Relaxed structures from a DFT study of Cl at the asymmetric 52.2° grain boundary (3 -4 0)/(2 -11 10) (Σ75) in CsCl-type NiAl

They can include metastable forms and reference structures, such as a clean host or a free molecule. Learned potentials proposed many of the starting structures, and made any amorphous part.

A form of the boundary (Al155Cl8Ni155), relaxed in r2SCAN:
318
Lattice="8.5913 0 0.0029 -2.8638 14.3188 -0.0148 0.0999 -5.6424 31.9626" pbc="T T T"
Al 0 0 0
Al 2.876 14.289 -0.003
Ni -1.435 12.333 0.393
Ni 1.424 12.315 0.377
Ni 4.29 12.327 0.375
Al -0.013 10.328 0.609
Al 2.857 10.325 0.619
Al 5.722 10.33 0.633
Ni -1.447 8.287 0.843
Ni 1.436 8.282 0.833
Ni 4.29 8.283 0.86
Al 0.006 6.28 1.12
Al 2.847 6.275 1.128
Al 5.748 6.284 1.129
Ni 1.429 4.256 1.354
Ni 4.317 4.254 1.378
Ni 7.168 4.274 1.364
Al -0.01 2.258 1.66
Al 2.877 2.263 1.675
Al 5.749 2.262 1.685
Ni 4.3 0.286 2.035
Ni 1.431 0.289 2.063
Ni 7.161 0.271 2.073
Al 0.004 12.625 2.417
Al 2.837 12.618 2.397
Al 5.731 12.617 2.4
Ni -1.425 10.627 2.636
Ni 1.404 10.601 2.606
Ni 4.276 10.616 2.642
Al -0.019 8.582 2.752
Al 2.869 8.587 2.809
Al 5.706 8.603 2.822
Ni -1.368 6.579 3.146
Ni 1.385 6.568 3.145
Ni 4.294 6.563 3.065
Al 0.005 4.545 3.337
Al 2.89 4.545 3.329
Al 5.762 4.58 3.354
Ni 1.411 2.543 3.654
Ni 4.339 2.559 3.721
Ni 7.196 2.561 3.749
Al 0.001 0.56 4.113
Al 2.865 0.568 4.087
Al 5.747 0.568 4.095
Ni 4.266 12.886 4.417
Ni -1.4 12.914 4.51
Ni 1.398 12.924 4.549
Ni 1.373 8.857 4.627
Al 2.8 10.889 4.629
Al 5.733 10.908 4.646
Ni -1.417 8.87 4.674
Al -0.022 10.881 4.701
Ni 4.265 8.9 4.842
Al 2.86 6.851 5.022
Al 5.728 6.898 4.998
Ni 1.473 4.803 5.212
Ni 4.318 4.907 5.319
Ni 7.226 4.876 5.328
Al 0.024 6.92 5.352
Al 2.843 2.837 5.635
Al 5.756 3.018 5.641
Al 0.062 2.934 5.812
Ni 4.29 0.861 6.013
Ni 1.393 0.886 6.099
Ni 7.304 0.837 6.187
Al 2.893 13.11 6.514
Al 5.642 13.094 6.453
Al 2.478 8.918 6.649
Ni 4.178 10.989 6.588
Ni -0.068 9.099 6.669
Al 5.883 9.154 6.703
Ni 1.393 11.129 6.671
Ni -1.381 11.312 6.736
Al 2.896 -0.991 6.759
Ni 4.335 7.149 6.937
Al 2.799 5.146 7.176
Ni 0.289 5.395 7.24
Al 6.399 5.871 7.353
Cl 5.675 1.92 7.612
Al 0.305 0.845 8.328
Al -0.035 7.405 8.347
Ni 2.307 6.947 8.473
Cl 3.016 3.337 8.618
Ni 7.269 -1.045 8.725
Ni 6.225 7.999 8.684
Al 3.947 8.74 8.695
Ni 1.448 9.426 8.723
Al -0.894 10.001 8.707
Ni 5.39 10.705 8.741
Al 2.924 11.346 8.69
Ni 0.55 11.98 8.887
Al -1.769 12.635 8.902
Al 4.875 -0.289 9.075
Ni 2.538 0.199 9.124
Cl 5.866 4.507 9.071
Cl -0.185 2.825 9.234
Al 2.876 5.187 10.037
Ni 0.592 5.991 10.227
Al 6.747 6.326 10.272
Ni 4.31 7.195 10.457
Al 1.941 7.924 10.555
Ni -0.482 8.473 10.564
Al 5.753 9.2 10.671
Ni 3.37 9.922 10.697
Al 0.982 10.525 10.812
Ni -1.387 11.155 10.828
Al 4.853 11.909 10.824
Ni 5.343 -1.825 10.931
Ni 0.526 -0.326 10.857
Al 2.927 -1.143 11.041
Al 6.773 0.231 11.05
Ni 4.406 0.842 11.295
Al 2.055 1.528 11.324
Ni -0.445 2.265 11.533
Al 5.747 2.903 11.663
Ni 3.367 3.56 11.919
Al 0.993 4.24 11.888
Ni -1.338 4.895 12.146
Al 4.831 5.505 12.129
Ni 2.472 6.207 12.234
Al 0.047 6.894 12.372
Ni 6.225 7.51 12.394
Al 3.85 8.277 12.541
Ni 1.43 8.935 12.656
Al -0.945 9.577 12.702
Ni 5.277 10.308 12.753
Al 0.995 -2.026 12.939
Al 2.897 10.941 12.85
Ni 0.489 11.596 12.939
Ni 7.22 -1.382 13.023
Al 4.847 -0.747 13.126
Al 0.097 0.588 13.232
Ni 2.484 -0.089 13.253
Ni 6.308 1.214 13.362
Al 3.918 1.883 13.55
Ni 1.527 2.555 13.598
Al -0.867 3.224 13.772
Ni 5.325 3.925 13.909
Al 2.914 4.601 14.038
Ni 0.527 5.28 14.138
Al 6.715 5.968 14.251
Ni 4.311 6.633 14.3
Al 1.941 7.301 14.417
Ni -0.452 7.988 14.526
Al 5.753 8.641 14.589
Ni 3.379 9.321 14.687
Al 0.985 9.982 14.778
Ni -1.396 10.648 14.853
Al 4.826 11.309 14.923
Ni 5.301 -2.354 15.02
Al 2.923 -1.691 15.097
Ni 0.556 -1.023 15.148
Al 6.769 -0.372 15.234
Ni 4.386 0.274 15.365
Al 1.999 0.967 15.445
Ni -0.374 1.597 15.514
Al 5.828 2.277 15.629
Ni 3.46 2.959 15.761
Al 1.029 3.62 15.856
Ni -1.377 4.323 15.979
Al 4.81 5.025 16.101
Ni 2.378 5.687 16.196
Al 0.011 6.369 16.328
Ni 6.212 7.049 16.443
Al 3.839 7.678 16.512
Ni 1.452 8.372 16.592
Al -0.93 9.018 16.723
Ni 5.282 9.669 16.809
Al 2.916 10.337 16.86
Ni 0.537 10.999 16.937
Al 1.012 -2.664 17.034
Ni 7.234 -2.002 17.104
Al 4.853 -1.336 17.179
Ni 2.46 -0.676 17.27
Al 0.085 0.005 17.368
Ni 6.29 0.658 17.431
Al 3.897 1.345 17.54
Ni 1.527 2.013 17.657
Al -0.877 2.677 17.706
Ni 5.311 3.365 17.819
Al 2.925 4.044 17.919
Ni 0.514 4.72 18.048
Al 6.705 5.422 18.185
Ni 4.311 6.09 18.359
Al 1.92 6.763 18.407
Ni -0.47 7.432 18.595
Al 5.741 8.058 18.725
Ni 3.354 8.734 18.704
Al 0.992 9.393 18.831
Ni -1.381 10.027 18.935
Ni 5.349 -2.95 19.018
Al 4.843 10.671 19.018
Al 2.941 -2.295 19.107
Ni 0.562 -1.662 19.204
Al 6.784 -0.932 19.255
Ni 4.408 -0.29 19.301
Al 1.988 0.368 19.416
Ni -0.387 1.135 19.563
Al 5.792 1.752 19.585
Ni 3.366 2.439 19.723
Al 1.008 3.14 19.828
Ni 7.176 3.751 19.811
Ni 2.471 5.086 20.038
Al 4.845 4.406 20.069
Al 0.091 5.743 20.294
Ni 6.283 6.38 20.424
Al 3.783 7.118 20.633
Ni 1.432 7.804 20.662
Al -0.935 8.415 20.907
Al 2.911 9.788 20.916
Ni 0.496 10.47 21.026
Al 0.986 -3.263 21.133
Ni 7.225 -2.51 21.129
Al 4.856 -1.88 21.145
Ni 5.312 8.972 21.1
Ni 2.468 -1.277 21.26
Al 0.086 -0.555 21.286
Ni 6.321 0.173 21.394
Al 3.898 0.722 21.402
Ni 1.528 1.45 21.5
Al -0.909 2.32 21.685
Ni 5.247 2.655 21.73
Al 2.962 3.459 21.92
Cl 6.023 5.821 22.723
Ni 3.3 8.446 22.833
Cl -0.027 4.138 22.886
Al 0.963 8.935 22.882
Al 7.607 -3.99 23.055
Ni 5.289 -3.334 23.07
Ni 0.448 -2.059 23.216
Ni 4.39 -0.781 23.234
Ni -1.431 9.691 23.232
Al 2.914 -2.7 23.267
Al 6.732 -1.356 23.25
Al 1.891 -0.095 23.262
Ni -0.387 0.647 23.273
Cl 2.822 5.309 23.339
Ni 3.531 1.698 23.484
Al 5.874 1.241 23.61
Al 5.533 7.801 23.629
Cl 0.164 6.725 24.345
Al -0.561 2.774 24.604
Ni 5.549 3.251 24.717
Al 3.039 3.5 24.781
Ni 1.503 1.497 25.02
Ni 7.219 -2.666 25.221
Al 2.942 9.637 25.198
Ni 4.445 -2.483 25.286
Al -0.045 -0.508 25.254
Ni 5.906 -0.453 25.288
Al 3.36 -0.272 25.308
Al 2.945 -4.465 25.443
Ni 1.66 -2.344 25.369
Al 0.196 -4.448 25.504
Ni -1.466 7.809 25.77
Ni 1.548 7.784 25.944
Ni 4.445 7.759 25.858
Al 5.777 5.712 26.145
Al 0.083 5.628 26.316
Al 2.996 5.808 26.322
Al 5.814 1.726 26.605
Ni 1.52 3.738 26.638
Ni -1.387 3.769 26.629
Ni 4.366 3.843 26.745
Al 2.978 1.795 26.935
Al 0.11 1.748 26.959
Ni 1.573 -0.255 27.115
Al 0.105 -2.262 27.311
Al 3.038 -2.243 27.328
Al 5.86 -2.236 27.256
Ni 4.466 -0.211 27.33
Ni 7.255 -0.224 27.283
Ni 4.44 -4.278 27.409
Ni 7.238 -4.269 27.447
Ni 1.573 -4.24 27.54
Al 5.837 8.086 27.844
Al 0.091 8.077 27.862
Al 2.973 8.077 27.87
Ni -1.358 6.085 28.208
Ni 1.5 6.087 28.236
Ni 4.428 6.103 28.303
Al 0.076 4.066 28.604
Al 2.948 4.101 28.628
Al 5.833 4.101 28.62
Ni 4.453 2.077 28.812
Ni 7.207 2.066 28.811
Ni 1.544 2.083 28.892
Al 0.132 0.043 29.135
Al 2.969 0.058 29.148
Al 5.857 0.064 29.205
Ni 1.563 -1.97 29.315
Ni 7.263 -1.982 29.321
Ni 4.434 -1.955 29.351
Al 5.834 -3.979 29.54
Al 0.107 -3.971 29.557
Al 3.002 -3.972 29.56
Ni -1.323 8.374 29.884
Ni 1.538 8.36 29.922
Ni 4.407 8.357 29.894
Al 0.089 6.384 30.272
Al 2.961 6.383 30.282
Al 5.849 6.388 30.297
Ni -1.33 4.372 30.593
Ni 1.522 4.392 30.579
Ni 4.409 4.389 30.603
Al 0.09 2.362 30.828
Al 2.991 2.37 30.829
Al 5.832 2.365 30.837
Ni 1.548 0.362 31.097
Ni 4.402 0.364 31.124
Ni 7.285 0.359 31.114
Al 0.116 -1.685 31.324
Al 2.982 -1.679 31.338
Al 5.851 -1.683 31.348
Ni 1.549 -3.681 31.582
Ni 4.414 -3.669 31.58
Ni 7.273 -3.687 31.564
Al 2.962 -5.643 31.96

A form of the boundary (Al155Cl8Ni155), relaxed in r2SCAN:
318
Lattice="8.5913 0 0.0047 -2.8638 14.3188 -0.01 0.0952 -5.652 31.9601" pbc="T T T"
Al 0 0 0
Al 2.883 14.301 -0.001
Ni -1.435 12.333 0.393
Ni 1.424 12.315 0.377
Ni 4.29 12.327 0.375
Al -0.013 10.328 0.609
Al 2.857 10.325 0.619
Al 5.723 10.33 0.633
Ni -1.447 8.287 0.843
Ni 1.436 8.282 0.833
Ni 4.291 8.283 0.86
Al 0.006 6.281 1.12
Al 2.847 6.276 1.128
Al 5.748 6.284 1.129
Ni 1.429 4.257 1.355
Ni 4.317 4.254 1.379
Ni 7.168 4.274 1.364
Al -0.01 2.258 1.661
Al 2.877 2.263 1.675
Al 5.749 2.262 1.685
Ni 4.3 0.286 2.036
Ni 1.431 0.289 2.063
Ni 7.161 0.272 2.072
Al 0.004 12.626 2.417
Al 2.837 12.618 2.397
Al 5.731 12.617 2.4
Ni -1.425 10.628 2.635
Ni 1.404 10.601 2.606
Ni 4.276 10.616 2.642
Al -0.019 8.582 2.752
Al 2.869 8.588 2.808
Al 5.706 8.603 2.822
Ni -1.368 6.58 3.146
Ni 1.385 6.569 3.145
Ni 4.294 6.563 3.065
Al 0.005 4.545 3.337
Al 2.891 4.545 3.33
Al 5.763 4.58 3.354
Ni 1.411 2.544 3.655
Ni 4.339 2.56 3.721
Ni 7.196 2.562 3.749
Al 0.002 0.56 4.113
Al 2.865 0.569 4.087
Al 5.747 0.569 4.095
Ni 4.266 12.886 4.417
Ni -1.4 12.915 4.51
Ni 1.399 12.925 4.548
Ni 1.373 8.858 4.627
Al 2.801 10.889 4.628
Al 5.734 10.909 4.646
Ni -1.417 8.871 4.674
Al -0.022 10.882 4.7
Ni 4.265 8.901 4.842
Al 2.86 6.852 5.022
Al 5.728 6.899 4.998
Ni 1.473 4.803 5.212
Ni 4.319 4.908 5.32
Ni 7.226 4.877 5.329
Al 0.024 6.921 5.351
Al 2.843 2.838 5.636
Al 5.756 3.019 5.642
Al 0.062 2.935 5.812
Ni 4.291 0.862 6.013
Ni 1.393 0.887 6.1
Ni 7.304 0.838 6.186
Al 2.894 13.111 6.514
Al 5.642 13.095 6.454
Al 2.478 8.919 6.649
Ni 4.178 10.99 6.588
Ni -0.067 9.101 6.668
Al 5.884 9.155 6.702
Ni 1.394 11.129 6.67
Ni -1.381 11.313 6.735
Al 2.897 -0.991 6.758
Ni 4.335 7.15 6.936
Al 2.8 5.146 7.176
Ni 0.289 5.398 7.24
Al 6.399 5.873 7.353
Cl 5.677 1.922 7.614
Al 0.304 0.846 8.331
Al -0.035 7.407 8.347
Ni 2.307 6.948 8.472
Cl 3.016 3.336 8.617
Ni 7.27 -1.044 8.725
Ni 6.225 8.001 8.684
Al 3.947 8.741 8.694
Ni 1.448 9.428 8.723
Al -0.894 10.003 8.706
Ni 5.39 10.706 8.741
Al 2.924 11.347 8.69
Ni 0.55 11.981 8.886
Al -1.768 12.637 8.902
Al 4.876 -0.289 9.075
Ni 2.539 0.2 9.121
Cl 5.865 4.51 9.072
Cl -0.185 2.826 9.237
Al 2.877 5.187 10.036
Ni 0.592 5.992 10.226
Al 6.748 6.328 10.273
Ni 4.31 7.196 10.457
Al 1.941 7.925 10.555
Ni -0.482 8.474 10.563
Al 5.753 9.202 10.671
Ni 3.371 9.924 10.697
Al 0.983 10.527 10.812
Ni -1.386 11.157 10.828
Al 4.853 11.91 10.824
Ni 5.343 -1.824 10.931
Ni 0.526 -0.324 10.854
Al 2.927 -1.141 11.04
Al 6.773 0.232 11.05
Ni 4.407 0.843 11.294
Al 2.056 1.529 11.323
Ni -0.445 2.266 11.532
Al 5.747 2.905 11.663
Ni 3.367 3.561 11.919
Al 0.994 4.241 11.888
Ni -1.337 4.896 12.146
Al 4.831 5.507 12.129
Ni 2.473 6.208 12.234
Al 0.048 6.895 12.372
Ni 6.226 7.512 12.395
Al 3.851 8.278 12.541
Ni 1.431 8.936 12.655
Al -0.945 9.579 12.702
Ni 5.277 10.309 12.753
Al 2.898 10.942 12.85
Al 0.996 -2.024 12.938
Ni 0.49 11.597 12.938
Ni 7.22 -1.381 13.023
Al 4.847 -0.746 13.126
Al 0.098 0.589 13.23
Ni 2.485 -0.087 13.253
Ni 6.309 1.215 13.362
Al 3.919 1.884 13.549
Ni 1.528 2.556 13.598
Al -0.866 3.225 13.771
Ni 5.326 3.927 13.909
Al 2.915 4.603 14.038
Ni 0.528 5.281 14.138
Al 6.716 5.97 14.251
Ni 4.312 6.634 14.3
Al 1.942 7.302 14.417
Ni -0.451 7.989 14.526
Al 5.754 8.642 14.589
Ni 3.379 9.323 14.687
Al 0.986 9.983 14.778
Ni -1.395 10.649 14.853
Al 4.827 11.31 14.923
Ni 5.302 -2.353 15.02
Al 2.924 -1.69 15.097
Ni 0.557 -1.022 15.147
Al 6.769 -0.371 15.234
Ni 4.387 0.275 15.365
Al 2 0.968 15.445
Ni -0.373 1.597 15.513
Al 5.829 2.278 15.629
Ni 3.461 2.96 15.761
Al 1.03 3.621 15.856
Ni -1.376 4.324 15.978
Al 4.811 5.027 16.101
Ni 2.379 5.688 16.195
Al 0.012 6.37 16.328
Ni 6.213 7.051 16.444
Al 3.84 7.68 16.512
Ni 1.453 8.373 16.592
Al -0.929 9.019 16.723
Ni 5.283 9.67 16.81
Al 2.917 10.338 16.86
Ni 0.538 11.001 16.937
Al 1.013 -2.662 17.034
Ni 7.235 -2.001 17.104
Al 4.854 -1.335 17.179
Ni 2.461 -0.675 17.269
Al 0.086 0.006 17.367
Ni 6.292 0.659 17.43
Al 3.899 1.346 17.54
Ni 1.529 2.014 17.657
Al -0.876 2.678 17.705
Ni 5.313 3.367 17.818
Al 2.926 4.045 17.919
Ni 0.515 4.721 18.047
Al 6.706 5.423 18.186
Ni 4.312 6.092 18.359
Al 1.921 6.764 18.407
Ni -0.469 7.433 18.595
Al 5.742 8.059 18.726
Ni 3.355 8.735 18.704
Al 0.993 9.394 18.831
Ni -1.38 10.029 18.934
Ni 5.35 -2.949 19.019
Al 4.844 10.672 19.018
Al 2.942 -2.294 19.107
Ni 0.563 -1.661 19.204
Al 6.785 -0.931 19.255
Ni 4.41 -0.288 19.301
Al 1.99 0.37 19.416
Ni -0.386 1.137 19.562
Al 5.793 1.753 19.585
Ni 3.367 2.44 19.723
Al 1.009 3.141 19.828
Ni 7.178 3.752 19.811
Ni 2.473 5.087 20.038
Al 4.846 4.407 20.069
Al 0.093 5.743 20.294
Ni 6.285 6.382 20.425
Al 3.784 7.119 20.634
Ni 1.434 7.805 20.662
Al -0.933 8.416 20.907
Al 2.913 9.789 20.917
Ni 0.497 10.472 21.026
Al 0.987 -3.262 21.132
Ni 7.226 -2.509 21.129
Al 4.857 -1.879 21.145
Ni 5.314 8.972 21.103
Ni 2.469 -1.275 21.26
Al 0.087 -0.553 21.286
Ni 6.322 0.174 21.393
Al 3.899 0.723 21.402
Ni 1.53 1.452 21.5
Al -0.908 2.32 21.684
Ni 5.248 2.656 21.731
Al 2.964 3.461 21.921
Cl 6.025 5.822 22.72
Ni 3.301 8.448 22.835
Cl -0.025 4.138 22.885
Al 0.965 8.937 22.882
Al 7.608 -3.988 23.055
Ni 5.29 -3.333 23.07
Ni 0.45 -2.058 23.216
Ni 4.392 -0.78 23.234
Ni -1.429 9.692 23.232
Al 2.916 -2.699 23.267
Al 6.734 -1.355 23.25
Al 1.893 -0.093 23.262
Ni -0.385 0.648 23.273
Cl 2.824 5.312 23.339
Ni 3.534 1.7 23.485
Al 5.875 1.241 23.61
Al 5.536 7.802 23.626
Cl 0.164 6.726 24.343
Al -0.559 2.775 24.603
Ni 5.551 3.25 24.717
Al 3.04 3.502 24.781
Ni 1.505 1.498 25.02
Ni 7.222 -2.665 25.222
Al 2.943 9.639 25.199
Ni 4.447 -2.481 25.286
Al -0.043 -0.507 25.254
Ni 5.908 -0.453 25.288
Al 3.362 -0.271 25.308
Al 2.947 -4.463 25.443
Ni 1.662 -2.342 25.369
Al 0.198 -4.447 25.503
Ni -1.464 7.81 25.771
Ni 1.549 7.786 25.943
Ni 4.448 7.761 25.856
Al 5.778 5.713 26.145
Al 0.084 5.629 26.315
Al 2.997 5.81 26.321
Al 5.816 1.727 26.605
Ni 1.521 3.74 26.637
Ni -1.386 3.771 26.628
Ni 4.368 3.845 26.745
Al 2.98 1.796 26.935
Al 0.112 1.749 26.959
Ni 1.575 -0.253 27.115
Al 0.107 -2.261 27.311
Al 3.04 -2.241 27.328
Al 5.862 -2.234 27.256
Ni 4.468 -0.21 27.33
Ni 7.257 -0.223 27.283
Ni 4.442 -4.277 27.409
Ni 7.24 -4.267 27.447
Ni 1.574 -4.238 27.54
Al 5.839 8.088 27.843
Al 0.093 8.079 27.861
Al 2.975 8.079 27.869
Ni -1.356 6.086 28.207
Ni 1.502 6.088 28.235
Ni 4.429 6.105 28.302
Al 0.078 4.068 28.603
Al 2.95 4.103 28.627
Al 5.835 4.103 28.619
Ni 4.455 2.079 28.812
Ni 7.209 2.068 28.811
Ni 1.546 2.085 28.892
Al 0.134 0.045 29.135
Al 2.971 0.06 29.148
Al 5.859 0.066 29.204
Ni 1.564 -1.968 29.315
Ni 7.265 -1.98 29.321
Ni 4.436 -1.953 29.351
Al 5.836 -3.977 29.54
Al 0.109 -3.969 29.557
Al 3.003 -3.97 29.56
Ni -1.321 8.376 29.884
Ni 1.54 8.362 29.921
Ni 4.409 8.359 29.893
Al 0.091 6.386 30.271
Al 2.963 6.385 30.282
Al 5.85 6.39 30.296
Ni -1.328 4.374 30.592
Ni 1.524 4.394 30.578
Ni 4.411 4.391 30.602
Al 0.092 2.364 30.828
Al 2.993 2.373 30.829
Al 5.834 2.368 30.837
Ni 1.55 0.365 31.097
Ni 4.404 0.366 31.124
Ni 7.287 0.361 31.114
Al 0.118 -1.682 31.324
Al 2.983 -1.677 31.338
Al 5.853 -1.68 31.348
Ni 1.551 -3.678 31.582
Ni 4.416 -3.667 31.58
Ni 7.275 -3.685 31.564
Al 2.957 -5.653 31.958
